Relaxed structures from a DFT study of interstitial H near the interface of SiO2 on Si(001) (model 2)

They can include metastable forms and reference structures, such as a clean host or a free molecule. Learned potentials proposed many of the starting structures, and made any amorphous part.

A periodic cell (H7O84Si167, charge -1), relaxed in r2SCAN:
258
Lattice="12.1738 0 0 0 12.1738 0 0.0833 -0.0539 29.9199" pbc="T T T"
H 12.14 8.173 0.068
Si 9.084 6.961 0.211
Si 7.031 10.739 0.514
Si 4.096 5.228 0.658
O 7.857 7.929 0.672
Si 0.923 0.383 0.816
O 8.619 5.58 0.923
Si 10.03 2.999 1.044
O 3.817 6.771 1.064
Si 11.173 7.754 1.097
H 3.474 1.212 1.171
Si 4.864 1.728 1.227
Si 0.004 4.085 1.197
O 2.031 11.401 1.163
Si 10.901 11.626 1.257
Si 7.306 8.846 1.93
O 2.964 9.078 1.902
Si 6.129 0.03 2.199
Si 8.726 4.581 2.216
Si 1.11 2.324 2.286
Si 4.717 3.738 2.365
Si 3.519 7.626 2.42
Si 9.9 1.145 2.454
Si 12.041 6.049 2.459
Si 10.985 9.647 2.473
Si 2.5 10.545 2.47
Si 6.723 4.262 3.52
Si 5.575 7.987 3.498
Si 7.911 0.65 3.617
Si 9.017 9.179 3.619
Si 4.345 11.479 3.616
Si 2.933 2.994 3.674
Si 1.775 6.658 3.711
Si 10.257 5.446 3.815
Si 0.62 10.211 3.84
Si 11.62 1.803 3.859
Si 6.112 6.112 4.889
Si 3.658 1.151 4.968
Si 7.292 2.466 4.977
Si 9.621 7.338 5.04
Si 4.92 9.695 5.016
Si 8.475 10.988 5.01
Si 2.373 4.822 5.054
Si 0.026 12.103 5.125
Si 10.953 3.643 5.152
Si 1.203 8.415 5.174
Si 5.469 1.821 6.341
Si 4.274 5.468 6.306
Si 1.874 0.555 6.414
Si 9.091 3.024 6.419
Si 7.837 6.692 6.399
Si 11.479 7.876 6.434
Si 3.085 9.08 6.406
Si 6.687 10.349 6.399
Si 10.315 11.533 6.4
Si 0.596 4.258 6.485
Si 6.075 0.003 7.733
Si 4.864 3.648 7.713
Si 3.662 7.258 7.747
Si 9.717 1.186 7.759
Si 1.231 2.388 7.771
Si 8.481 4.863 7.76
Si 12.122 6.078 7.817
Si 7.261 8.521 7.764
Si 10.917 9.72 7.779
Si 2.462 10.911 7.771
Si 7.899 0.577 9.108
Si 11.563 1.77 9.117
Si 3.048 3.03 9.114
Si 6.669 4.241 9.123
Si 1.812 6.705 9.121
Si 5.446 7.909 9.131
Si 9.088 9.113 9.123
Si 0.6 10.324 9.113
Si 4.271 11.565 9.118
Si 10.298 5.452 9.153
Si 3.647 1.197 10.492
Si 7.268 2.383 10.466
Si 10.924 3.591 10.464
Si 2.421 4.865 10.458
Si 6.08 6.091 10.476
Si 9.707 7.309 10.488
Si 1.205 8.527 10.506
Si 4.849 9.75 10.489
Si 8.505 10.94 10.489
Si 12.174 12.126 10.51
Si 9.097 2.954 11.815
Si 0.58 4.242 11.79
Si 4.253 5.477 11.817
Si 6.674 10.364 11.842
Si 1.837 0.562 11.876
Si 5.463 1.788 11.868
Si 7.892 6.724 11.851
Si 11.523 7.932 11.854
Si 3.022 9.181 11.866
Si 10.342 11.499 11.87
Si 1.225 2.435 13.145
Si 8.481 4.82 13.093
Si 12.099 6.063 13.131
Si 3.666 7.33 13.142
Si 9.692 1.131 13.213
Si 4.88 3.653 13.178
Si 7.332 8.595 13.216
Si 10.957 9.717 13.323
Si 2.409 10.941 13.349
Si 6.013 12.124 13.264
Si 1.777 6.733 14.378
Si 11.574 1.793 14.46
Si 3.057 3.036 14.505
Si 6.72 4.265 14.526
Si 10.25 5.419 14.471
Si 5.499 7.958 14.508
Si 7.851 0.512 14.598
Si 9.113 9.162 14.705
Si 0.575 10.346 14.766
Si 4.244 11.503 14.751
Si 2.512 4.979 15.696
Si 7.379 2.44 15.846
Si 10.942 3.595 15.794
Si 6.328 6.2 15.814
Si 9.38 7.109 15.872
Si 12.121 0.14 16.025
Si 3.639 1.281 15.97
Si 1.137 8.347 15.967
Si 4.846 9.572 16.11
Si 8.464 10.98 16.16
O 7.845 6.649 16.432
Si 0.58 4.484 16.966
Si 4.195 6.035 17.025
Si 11.463 7.296 17.133
Si 5.546 1.99 17.193
Si 9.317 2.595 17.203
Si 10.074 0.263 17.262
Si 3.193 8.234 17.278
Si 1.763 0.908 17.353
Si 6.727 9.963 17.549
O 12.097 5.861 17.608
O 5.297 3.34 18.065
O 6.026 0.856 18.242
H 2.136 11.944 18.23
Si 1.429 2.999 18.53
O 11.309 8.119 18.516
O 9.083 3.361 18.653
Si 4.246 4.402 18.692
O 2.991 8.57 18.873
O 2.874 3.595 19.02
Si 6.011 11.622 19.027
O 9.862 10.164 19.238
Si 7.264 8.382 19.342
O 8.818 7.834 19.412
Si 10.454 11.658 19.429
O 6.226 7.12 19.452
Si 10.222 8.637 19.575
O 4.512 11.404 19.613
O 0.466 2.937 19.827
O 12.033 11.684 19.85
O 4.844 4.945 20.086
Si 8.863 3.234 20.268
O 7.058 11.712 20.26
O 7.852 2.007 20.546
Si 2.926 8.361 20.484
Si 5.358 6.377 20.631
H 7.04 9.191 20.561
O 9.623 0.112 20.666
O 2.302 0.053 20.775
O 10.289 2.906 20.947
O 1.429 7.928 20.9
O 8.225 4.552 20.953
O 4.054 7.291 20.959
O 10.957 8.608 20.999
Si 3.636 11.309 20.971
Si 8.091 0.492 21.062
Si 11.862 2.749 21.231
O 3.233 9.766 21.201
Si 0.731 12.101 21.169
Si 12.211 7.885 21.733
O 0.124 1.292 21.775
O 11.773 6.339 21.828
O 6.286 6.044 21.908
O 4.528 11.778 22.215
O 0.097 3.821 22.344
Si 7.383 4.902 22.324
O 0.662 10.948 22.266
H 7.904 0.34 22.503
O 6.71 3.537 22.871
Si 12.041 5.27 23.003
O 0.174 8.608 23.182
O 8.342 5.57 23.448
Si 0.08 10.19 23.558
O 5.117 1.6 23.723
O 1.23 5.731 23.722
Si 4.672 0.062 23.762
O 10.739 10.685 23.776
O 10.873 5.341 24.091
Si 6.325 2.603 24.171
O 5.765 11.36 24.545
O 3.224 11.978 24.464
O 9.179 3.382 24.551
Si 9.378 4.951 24.556
O 8.242 10.469 24.726
O 7.493 1.74 24.822
O 1.033 10.514 24.834
O 6.265 8.848 24.948
O 3.351 5.18 24.996
O 5.739 6.272 25.017
Si 9.727 11.048 25.004
O 9.625 0.443 25.209
O 5.601 3.656 25.188
Si 1.763 5.352 25.185
Si 6.753 10.353 25.301
Si 4.847 5.018 25.529
Si 2.453 10.985 25.474
Si 9.087 2.014 25.56
O 1.116 3.917 25.602
O 3.36 9.69 25.83
Si 6.053 7.584 25.905
O 9.173 5.622 26.03
H 10.442 2.36 26.118
O 1.372 6.565 26.2
O 10.33 10.113 26.198
O 2.98 2.37 26.727
O 0.556 1.489 26.795
Si 1.441 2.859 26.791
O 7.363 7.349 26.826
O 4.807 7.836 26.906
O 6.684 10.539 26.936
O 2.207 11.674 26.915
O 8.361 2.153 27.088
O 4.75 5.101 27.149
H 3.714 2.786 27.187
Si 3.735 8.98 27.247
Si 8.292 6.109 27.283
O 12.022 8.446 27.474
Si 11.143 9.833 27.542
Si 1.118 7.404 27.565
Si 0.948 0.17 27.666
O 7.345 4.891 27.801
O 12.04 11.155 27.837
O 2.416 8.321 27.909
O 1.101 3.671 28.139
O 5.545 2.918 28.153
Si 5.83 4.514 28.186
O 5.505 0.279 28.269
O 4.446 10.022 28.281
Si 5.848 10.856 28.309
O 9.317 0.152 28.501
Si 8.786 1.694 28.54
O 9.203 6.634 28.528
O 0.948 6.269 28.732
O 10.027 9.766 28.751
Si 5.882 1.634 29.08
O 1.277 0.696 29.172
Si 1.311 4.767 29.28
O 9.81 2.661 29.366
O 7.454 1.677 29.487
O 5.504 5.141 29.639
Si 9.411 11.079 29.556
O 2.885 4.678 29.735

A periodic cell (H7O84Si167, net moment 1 μB), relaxed in r2SCAN:
258
Lattice="12.1738 0 0 0 12.1738 0 0.0833 -0.0539 29.9199" pbc="T T T"
Si 9.003 6.981 0.231
O 7.835 8.051 0.61
Si 4.064 5.259 0.669
Si 6.491 10.679 0.704
Si 1.017 0.418 0.809
O 8.471 5.681 1.035
Si 9.996 3.034 1.094
O 3.762 6.801 1.053
Si 11.129 7.753 1.058
H 3.393 1.303 1.195
Si 12.153 4.092 1.197
O 2.109 11.435 1.182
Si 4.79 1.79 1.264
Si 10.989 11.707 1.284
Si 7.247 8.852 1.938
O 2.973 9.106 1.939
Si 5.98 0.091 2.301
Si 1.118 2.354 2.291
Si 8.679 4.614 2.257
Si 4.702 3.798 2.392
Si 12.018 6.067 2.443
Si 3.499 7.636 2.434
Si 10.958 9.667 2.409
Si 9.885 1.171 2.475
Si 2.492 10.565 2.508
Si 5.556 7.963 3.519
Si 7.879 0.649 3.619
Si 6.705 4.264 3.566
Si 8.997 9.207 3.589
Si 2.916 3.037 3.699
Si 1.747 6.675 3.713
Si 4.263 11.521 3.73
Si 10.251 5.457 3.823
Si 0.578 10.223 3.821
Si 11.622 1.815 3.867
Si 6.097 6.115 4.928
Si 3.61 1.202 5.035
Si 7.279 2.461 4.999
Si 9.609 7.362 5.027
Si 4.913 9.693 5.034
Si 8.457 10.993 5.011
Si 2.351 4.854 5.077
Si 12.186 12.111 5.13
Si 10.951 3.656 5.16
Si 1.178 8.436 5.168
Si 4.258 5.479 6.332
Si 5.457 1.833 6.371
Si 9.087 3.033 6.427
Si 7.838 6.708 6.408
Si 11.464 7.892 6.435
Si 3.066 9.089 6.409
Si 6.681 10.351 6.412
Si 10.3 11.545 6.403
Si 1.836 0.576 6.451
Si 0.582 4.274 6.506
Si 6.071 0.007 7.746
Si 4.858 3.662 7.737
Si 9.713 1.196 7.769
Si 1.209 2.408 7.801
Si 8.482 4.876 7.767
Si 12.11 6.097 7.827
Si 3.65 7.275 7.76
Si 7.262 8.529 7.779
Si 10.909 9.735 7.783
Si 2.456 10.921 7.781
Si 7.898 0.584 9.118
Si 11.551 1.78 9.14
Si 3.043 3.035 9.131
Si 6.67 4.256 9.134
Si 1.806 6.715 9.131
Si 5.443 7.919 9.139
Si 9.089 9.122 9.134
Si 0.596 10.332 9.12
Si 4.27 11.568 9.128
Si 10.294 5.462 9.166
Si 3.651 1.2 10.502
Si 7.274 2.393 10.472
Si 10.922 3.604 10.481
Si 2.422 4.876 10.466
Si 6.082 6.104 10.485
Si 9.71 7.32 10.5
Si 1.208 8.537 10.514
Si 4.855 9.758 10.501
Si 8.511 10.947 10.499
Si 12.178 12.132 10.521
Si 9.099 2.963 11.827
Si 0.587 4.251 11.8
Si 4.256 5.485 11.823
Si 1.846 0.56 11.884
Si 5.472 1.791 11.872
Si 7.896 6.735 11.861
Si 11.533 7.936 11.862
Si 3.029 9.187 11.874
Si 6.684 10.368 11.852
Si 10.349 11.499 11.879
Si 1.243 2.441 13.143
Si 8.491 4.832 13.102
Si 12.116 6.073 13.143
Si 3.675 7.338 13.15
Si 9.702 1.133 13.214
Si 4.896 3.659 13.177
Si 7.342 8.602 13.231
Si 10.975 9.718 13.33
Si 6.026 12.127 13.271
Si 2.423 10.942 13.362
Si 11.593 1.788 14.447
Si 1.793 6.742 14.396
Si 3.08 3.035 14.502
Si 6.732 4.273 14.531
Si 10.266 5.429 14.475
Si 5.507 7.956 14.518
Si 7.864 0.517 14.604
Si 9.136 9.16 14.711
Si 0.593 10.339 14.779
Si 4.264 11.499 14.76
Si 2.55 4.98 15.691
Si 7.401 2.452 15.848
Si 10.971 3.594 15.771
Si 6.347 6.202 15.826
Si 9.399 7.111 15.889
Si 12.15 0.144 16.017
Si 3.67 1.285 15.967
Si 1.152 8.347 16.002
Si 4.858 9.563 16.126
Si 8.497 10.981 16.155
O 7.863 6.652 16.447
Si 0.621 4.46 16.936
Si 4.222 6.028 17.044
Si 10.101 0.283 17.244
Si 5.575 1.992 17.197
Si 9.354 2.605 17.182
Si 11.485 7.264 17.159
Si 1.801 0.896 17.345
Si 3.212 8.22 17.316
Si 6.769 9.934 17.528
O 12.128 5.822 17.589
O 5.324 3.324 18.1
O 6.064 0.844 18.23
H 2.176 11.927 18.216
Si 1.469 2.985 18.505
O 9.149 3.368 18.647
O 11.344 7.991 18.597
Si 4.273 4.395 18.711
O 3.01 8.521 18.925
O 2.895 3.596 19.038
Si 6.057 11.593 18.978
O 10.009 10.162 19.125
Si 7.28 8.396 19.371
Si 10.534 11.67 19.39
O 6.286 7.097 19.499
O 8.844 7.897 19.503
Si 10.279 8.652 19.589
O 4.555 11.348 19.552
O 0.474 2.931 19.784
O 12.109 11.748 19.827
O 4.875 4.933 20.113
Si 8.924 3.184 20.245
O 7.102 11.671 20.22
O 7.911 1.956 20.496
Si 2.977 8.342 20.538
H 6.99 9.209 20.574
O 9.675 0.035 20.659
Si 5.407 6.355 20.665
O 2.399 0.052 20.785
Si 3.725 11.288 20.934
Si 8.142 0.44 21.01
O 10.327 2.828 20.959
O 8.289 4.484 20.982
O 4.115 7.278 21.02
O 1.484 7.925 21.006
O 11.018 8.715 21.016
Si 0.818 12.125 21.147
Si 11.914 2.743 21.2
O 3.306 9.76 21.228
O 0.237 1.319 21.783
O 11.703 6.413 21.85
Si 12.226 7.939 21.77
O 6.354 5.983 21.938
O 4.708 11.775 22.119
O 0.714 10.953 22.226
O 0.109 3.869 22.278
Si 7.38 4.772 22.308
H 7.941 0.308 22.456
O 6.617 3.398 22.728
Si 12.007 5.293 22.962
O 0.151 8.664 23.228
Si 0.096 10.261 23.529
O 8.279 5.176 23.602
Si 4.713 0.003 23.681
O 1.172 5.772 23.704
O 10.753 10.827 23.692
O 5.006 1.583 23.758
Si 6.173 2.633 24.087
O 10.833 5.278 24.057
O 3.246 11.815 24.24
O 5.824 11.405 24.554
Si 9.444 4.768 24.661
O 7.388 1.811 24.789
O 3.317 5.088 24.843
O 1.01 10.614 24.828
O 8.298 10.607 24.849
O 9.583 3.164 24.852
O 5.617 6.379 24.93
O 6.368 8.897 24.966
Si 9.82 11.106 24.985
O 5.625 3.754 25.107
Si 1.749 5.309 25.122
O 9.729 0.533 25.261
Si 4.789 5.084 25.443
Si 6.786 10.405 25.363
Si 2.487 10.997 25.395
Si 8.85 1.876 25.49
O 1.027 3.91 25.554
O 3.278 9.644 25.805
Si 6.061 7.612 25.877
O 9.193 5.451 26.11
O 10.543 10.186 26.099
O 1.489 6.5 26.187
O 3.005 2.545 26.531
Si 1.443 2.87 26.736
O 7.377 7.239 26.735
O 2.471 11.902 26.739
O 0.591 1.467 26.78
O 4.88 7.937 26.928
O 6.653 10.592 26.989
O 8.674 2.083 27.081
O 4.686 5.204 27.056
H 3.697 2.666 27.195
Si 3.72 9.002 27.234
Si 8.238 5.997 27.295
O 12.059 8.313 27.354
Si 11.408 9.799 27.395
Si 1.184 7.325 27.54
Si 1.164 0.159 27.593
O 0.386 10.908 27.622
O 7.232 4.792 27.738
O 2.452 8.269 27.916
O 5.228 2.973 28.101
O 1.127 3.63 28.118
Si 5.682 4.545 28.133
H 10.981 0.335 28.238
O 4.354 10.129 28.222
O 5.517 0.363 28.279
Si 5.774 10.923 28.341
Si 8.649 1.742 28.645
O 9.094 6.541 28.563
O 10.336 10.032 28.611
O 0.959 6.218 28.709
O 8.73 0.12 28.878
O 1.395 0.64 29.131
Si 5.715 1.76 29.08
Si 10.198 11.599 29.108
Si 1.302 4.721 29.278
O 7.266 2.148 29.35
O 9.781 2.6 29.423
O 5.43 5.194 29.584
O 2.862 4.646 29.768
H 12.154 8.078 29.909

A periodic cell (H7O84Si167, charge +1), relaxed in HSE06:
258
Lattice="12.1738 0 0 0 12.1738 0 0.0833 -0.0539 29.9199" pbc="T T T"
H 12.138 8.186 0.061
Si 9.071 7.003 0.222
H 8.23 11.003 0.274
Si 4.087 5.258 0.656
O 7.897 8.052 0.659
Si 6.655 10.686 0.682
Si 1.01 0.433 0.852
O 8.559 5.668 0.978
H 3.509 1.304 1.081
Si 10.013 3.06 1.084
O 3.853 6.807 1.056
Si 11.18 7.753 1.094
Si 4.899 1.811 1.217
Si 12.174 4.098 1.214
O 2.104 11.444 1.178
Si 11.02 11.666 1.387
O 3.008 9.11 1.912
Si 7.283 8.807 1.998
Si 8.71 4.642 2.247
Si 6.042 0.11 2.303
Si 1.128 2.361 2.309
Si 4.722 3.793 2.377
Si 3.528 7.64 2.42
Si 9.885 1.187 2.463
Si 12.047 6.063 2.471
Si 10.989 9.623 2.497
Si 2.512 10.558 2.491
Si 6.726 4.279 3.545
Si 5.562 7.967 3.54
Si 7.915 0.652 3.644
Si 9.014 9.199 3.645
Si 2.953 3.018 3.691
Si 1.785 6.674 3.71
Si 4.3 11.501 3.698
Si 10.266 5.467 3.829
Si 0.627 10.216 3.849
Si 11.627 1.817 3.866
Si 6.123 6.111 4.928
Si 3.65 1.187 5.013
Si 7.298 2.48 4.991
Si 4.939 9.701 5.041
Si 8.482 11 5.037
Si 2.383 4.843 5.062
Si 9.629 7.352 5.056
Si 0.033 12.113 5.128
Si 10.962 3.659 5.159
Si 1.219 8.423 5.181
Si 4.28 5.475 6.325
Si 1.868 0.573 6.433
Si 5.481 1.835 6.36
Si 9.104 3.033 6.425
Si 7.852 6.703 6.419
Si 11.493 7.89 6.439
Si 3.097 9.089 6.417
Si 6.7 10.358 6.423
Si 10.33 11.544 6.411
Si 0.607 4.272 6.489
Si 6.089 0.015 7.743
Si 4.878 3.66 7.727
Si 9.733 1.198 7.764
Si 1.236 2.406 7.782
Si 8.497 4.871 7.768
Si 12.134 6.09 7.819
Si 3.675 7.269 7.756
Si 7.279 8.529 7.779
Si 10.933 9.731 7.784
Si 2.474 10.923 7.774
Si 7.918 0.585 9.11
Si 11.576 1.78 9.122
Si 3.062 3.036 9.118
Si 6.686 4.251 9.128
Si 1.826 6.714 9.121
Si 5.461 7.918 9.135
Si 9.108 9.12 9.128
Si 0.617 10.332 9.114
Si 4.285 11.574 9.118
Si 10.315 5.46 9.156
Si 3.666 1.204 10.49
Si 7.288 2.389 10.461
Si 10.941 3.601 10.463
Si 2.441 4.875 10.453
Si 6.1 6.101 10.475
Si 9.726 7.317 10.488
Si 1.224 8.536 10.502
Si 4.868 9.76 10.485
Si 8.527 10.948 10.486
Si 12.194 12.134 10.506
Si 9.117 2.958 11.806
Si 0.602 4.251 11.779
Si 4.273 5.484 11.808
Si 7.911 6.732 11.846
Si 11.546 7.939 11.847
Si 6.695 10.371 11.831
Si 1.859 0.564 11.867
Si 5.486 1.79 11.859
Si 3.044 9.189 11.857
Si 10.365 11.501 11.862
Si 1.252 2.442 13.122
Si 8.504 4.824 13.078
Si 12.126 6.071 13.118
Si 3.691 7.339 13.127
Si 9.714 1.133 13.197
Si 4.909 3.659 13.159
Si 7.354 8.605 13.205
Si 10.985 9.722 13.312
Si 2.433 10.944 13.339
Si 6.035 12.126 13.252
Si 11.603 1.791 14.426
Si 10.276 5.421 14.446
Si 1.804 6.743 14.361
Si 3.087 3.038 14.474
Si 6.747 4.265 14.509
Si 5.521 7.963 14.492
Si 7.876 0.513 14.58
Si 9.139 9.166 14.684
Si 4.271 11.499 14.736
Si 0.606 10.345 14.754
Si 2.555 4.985 15.659
Si 7.407 2.439 15.828
Si 10.98 3.593 15.751
Si 6.363 6.205 15.787
Si 9.407 7.112 15.842
Si 3.672 1.288 15.935
Si 12.162 0.148 15.992
Si 1.163 8.346 15.959
Si 4.866 9.567 16.099
Si 8.497 10.983 16.136
O 7.876 6.655 16.403
Si 0.623 4.48 16.91
Si 4.236 6.035 16.992
Si 11.488 7.279 17.106
Si 10.114 0.275 17.214
Si 5.57 1.992 17.17
Si 9.36 2.597 17.154
Si 1.802 0.924 17.318
Si 3.218 8.216 17.267
Si 6.758 9.962 17.52
O 12.123 5.842 17.55
O 5.328 3.344 18.039
O 6.016 0.854 18.227
H 2.172 11.971 18.21
Si 1.478 3.015 18.479
O 11.336 8.039 18.523
O 9.14 3.359 18.615
Si 4.286 4.411 18.665
O 3.006 8.496 18.878
O 2.909 3.618 18.994
Si 6.034 11.615 18.991
O 9.969 10.162 19.131
Si 7.289 8.412 19.341
O 8.842 7.877 19.436
Si 10.519 11.661 19.369
O 6.271 7.138 19.483
Si 10.266 8.643 19.541
O 4.551 11.369 19.604
O 0.505 2.957 19.772
O 12.085 11.711 19.833
O 4.894 4.946 20.063
Si 8.926 3.206 20.214
O 7.08 11.706 20.228
O 7.918 1.982 20.495
Si 2.959 8.316 20.486
H 7.05 9.233 20.549
O 9.664 0.06 20.621
Si 5.403 6.367 20.631
O 2.356 0.028 20.788
O 10.34 2.878 20.916
O 1.466 7.902 20.949
Si 3.674 11.264 20.947
Si 8.141 0.465 20.996
O 8.284 4.5 20.953
O 4.096 7.265 20.987
O 11.001 8.667 20.97
Si 0.777 12.124 21.148
Si 11.92 2.766 21.17
O 3.258 9.732 21.186
O 0.207 1.332 21.748
Si 12.22 7.918 21.721
O 11.729 6.39 21.832
O 6.345 5.996 21.907
O 4.572 11.702 22.213
O 0.121 3.859 22.279
Si 7.377 4.793 22.275
O 0.661 11.004 22.28
H 7.96 0.327 22.443
O 6.612 3.424 22.711
Si 12.03 5.286 22.952
O 0.142 8.656 23.175
Si 12.229 10.232 23.535
O 8.285 5.211 23.561
Si 4.634 0.01 23.738
O 4.997 1.574 23.727
O 1.195 5.749 23.709
O 10.713 10.761 23.766
Si 6.153 2.642 24.048
O 10.85 5.3 24.041
O 3.186 11.93 24.424
Si 9.446 4.816 24.623
O 5.731 11.405 24.62
O 7.375 1.837 24.758
O 9.569 3.208 24.801
O 8.221 10.649 24.828
O 0.962 10.546 24.857
O 3.288 5.15 25.008
O 5.634 6.344 24.966
O 6.325 8.893 24.975
Si 9.746 11.113 25.008
O 5.56 3.73 25.066
O 9.694 0.551 25.23
Si 1.708 5.347 25.166
Si 8.842 1.919 25.432
Si 6.73 10.402 25.364
Si 4.795 5.062 25.501
Si 2.395 10.993 25.461
O 1.007 3.94 25.599
Si 6.053 7.599 25.884
O 3.264 9.7 25.881
O 9.207 5.526 26.066
O 1.351 6.554 26.186
O 10.359 10.19 26.19
H 3.164 1.554 26.576
O 2.915 2.476 26.635
O 7.38 7.289 26.749
Si 1.357 2.882 26.772
O 2.21 11.842 26.839
O 0.428 1.528 26.855
O 4.841 7.902 26.91
O 8.694 2.181 27.023
O 6.633 10.575 27.004
O 4.8 5.128 27.113
Si 8.304 6.082 27.287
Si 3.7 8.966 27.262
O 12.044 8.427 27.402
Si 11.222 9.815 27.476
Si 1.116 7.363 27.556
Si 0.936 0.213 27.677
O 7.363 4.878 27.818
O 12.121 11.122 27.822
O 2.419 8.255 27.925
O 5.666 2.909 28.108
O 1.104 3.682 28.136
Si 5.834 4.51 28.167
O 5.369 0.293 28.291
O 4.359 10.032 28.303
Si 5.734 10.885 28.334
O 9.55 0.205 28.464
Si 8.889 1.698 28.527
O 9.176 6.657 28.536
O 0.894 6.254 28.722
O 10.14 9.783 28.721
Si 5.895 1.635 29.054
O 1.282 0.699 29.181
O 7.495 1.472 29.303
Si 1.293 4.768 29.291
O 9.761 2.731 29.4
Si 9.831 11.175 29.486
O 5.473 5.119 29.613
O 2.853 4.725 29.765
